Relaxed point defects in TbMgCo4 (F-43m)

Each is one defect in a periodic cell, named by the atoms that it adds and removes. Nearby atoms may have rearranged, and its site needn't be the most stable one. Unless it was free, the lattice is the bulk crystal's, which may come from another functional.

One Tb vacancy (Co32Mg8Tb7, net moment 46.1 μB), relaxed in r2SCAN:
47
Lattice="7.0157 0 -7.0157 -7.0157 -7.0157 0 0 7.0157 -7.0157" pbc="T T T"
Tb 3.508 3.508 -13.987
Mg 1.535 1.535 -12.496
Mg 5.481 5.481 -12.496
Co 0.879 -0.879 -11.405
Co -0.879 0.879 -11.405
Co 4.384 2.631 -11.4
Co 2.631 4.384 -11.4
Tb 3.508 0.044 -10.524
Tb 0.044 3.508 -10.524
Tb 6.972 3.508 -10.524
Tb 3.508 6.972 -10.524
Co -0.879 -0.879 -9.652
Co 0.879 0.879 -9.652
Co 2.631 2.631 -9.647
Co 4.384 4.384 -9.647
Mg 1.757 -1.757 -8.773
Mg -1.757 1.757 -8.773
Mg 5.481 1.535 -8.551
Mg 1.535 5.481 -8.551
Co 0.879 -4.389 -7.895
Co -0.879 -2.636 -7.894
Co -2.636 -0.879 -7.894
Co 4.389 -0.879 -7.895
Co -4.389 0.879 -7.895
Co 2.636 0.879 -7.894
Co 0.879 2.636 -7.894
Co -0.879 4.389 -7.895
Tb 3.508 3.508 -7.06
Tb 0 0 -7.016
Co -0.879 -4.389 -6.137
Co 0.879 -2.636 -6.137
Co -4.389 -0.879 -6.137
Co 2.636 -0.879 -6.137
Co -2.636 0.879 -6.137
Co 4.389 0.879 -6.137
Co -0.879 2.636 -6.137
Co 0.879 4.389 -6.137
Mg -1.757 -1.757 -5.259
Mg 1.757 1.757 -5.259
Co -2.636 -4.38 -4.38
Co -4.38 -2.636 -4.38
Co 0.879 -0.879 -4.38
Co -0.879 0.879 -4.38
Co -4.38 -4.38 -2.636
Co -2.636 -2.636 -2.636
Co -0.879 -0.879 -2.627
Co 0.879 0.879 -2.627

One Mg vacancy (Co32Mg7Tb8, net moment 44.2 μB), relaxed in r2SCAN:
47
Lattice="7.0157 0 -7.0157 -7.0157 -7.0157 0 0 7.0157 -7.0157" pbc="T T T"
Tb 0.186 0.186 -13.845
Tb 3.322 3.322 -13.845
Mg 5.262 5.262 -12.348
Co 0.825 -0.963 -11.349
Co -0.963 0.825 -11.349
Co 4.471 2.683 -11.349
Co 2.683 4.471 -11.349
Tb 3.322 0.186 -10.71
Tb 0.186 3.322 -10.71
Tb -0.003 -3.505 -10.521
Tb -3.505 -0.003 -10.521
Co -0.88 -0.88 -9.644
Co 0.825 0.825 -9.56
Co 2.683 2.683 -9.56
Co 4.388 4.388 -9.644
Mg 1.824 -1.754 -8.77
Mg 5.262 1.684 -8.77
Mg -1.754 1.824 -8.77
Mg 1.684 5.262 -8.77
Co 0.825 -4.333 -7.979
Co -4.333 0.825 -7.979
Co -0.88 -2.628 -7.895
Co -2.628 -0.88 -7.895
Co 4.382 -0.874 -7.89
Co 2.627 0.881 -7.908
Co 0.881 2.627 -7.908
Co -0.874 4.382 -7.89
Tb -3.505 -3.505 -7.018
Tb -0.003 -0.003 -7.018
Co -0.963 -4.333 -6.191
Co 0.825 -2.545 -6.191
Co -4.333 -0.963 -6.191
Co -2.545 0.825 -6.191
Co 2.627 -0.892 -6.135
Co 4.4 0.881 -6.135
Co -0.892 2.627 -6.135
Co 0.881 4.4 -6.135
Mg 1.754 1.754 -5.262
Mg -1.754 -1.754 -5.191
Co -2.616 -4.389 -4.389
Co -4.389 -2.616 -4.389
Co 0.881 -0.892 -4.389
Co -0.892 0.881 -4.389
Co -4.389 -4.389 -2.616
Co -2.633 -2.633 -2.633
Co -0.874 -0.874 -2.633
Co 0.881 0.881 -2.616

One Co vacancy (Co31Mg8Tb8, net moment 42.8 μB), relaxed in r2SCAN:
47
Lattice="7.0157 0 -7.0157 -7.0157 -7.0157 0 0 7.0157 -7.0157" pbc="T T T"
Tb 0.009 0.009 -14.022
Mg 1.755 1.755 -12.277
Mg 5.26 5.26 -12.35
Co 0.835 -0.871 -11.384
Co -0.871 0.835 -11.384
Co 4.349 2.639 -11.392
Co 2.639 4.349 -11.392
Tb 6.903 3.549 -10.482
Tb 3.549 6.903 -10.482
Co 0.886 0.886 -9.65
Co 2.639 2.639 -9.682
Co -0.86 -0.86 -9.567
Mg 1.741 -1.759 -8.775
Mg -1.759 1.741 -8.775
Mg 5.26 1.682 -8.772
Mg 1.682 5.26 -8.772
Co 0.835 -4.368 -7.886
Co -0.86 -2.551 -7.876
Co -2.551 -0.86 -7.876
Co 4.378 -0.875 -7.891
Co -4.368 0.835 -7.886
Co 2.639 0.902 -7.921
Co 0.902 2.639 -7.921
Co -0.875 4.378 -7.891
Tb 3.549 3.549 -7.128
Tb 0.032 0.032 -6.983
Co -0.871 -4.368 -6.181
Co -4.368 -0.871 -6.181
Co 0.886 -2.635 -6.129
Co 2.639 -0.906 -6.114
Co -2.635 0.886 -6.129
Co 4.379 0.882 -6.134
Co -0.906 2.639 -6.114
Co 0.882 4.379 -6.134
Mg -1.759 -1.759 -5.275
Mg 1.785 1.785 -5.23
Co -2.638 -4.418 -4.418
Co -4.418 -2.638 -4.418
Co 0.902 -0.906 -4.376
Co -0.906 0.902 -4.376
Tb -0.02 -3.52 -3.52
Tb -3.52 -0.02 -3.52
Co -4.418 -4.418 -2.638
Co -2.647 -2.647 -2.647
Co -0.875 -0.875 -2.637
Co 0.882 0.882 -2.637
Tb -3.52 -3.52 -0.02
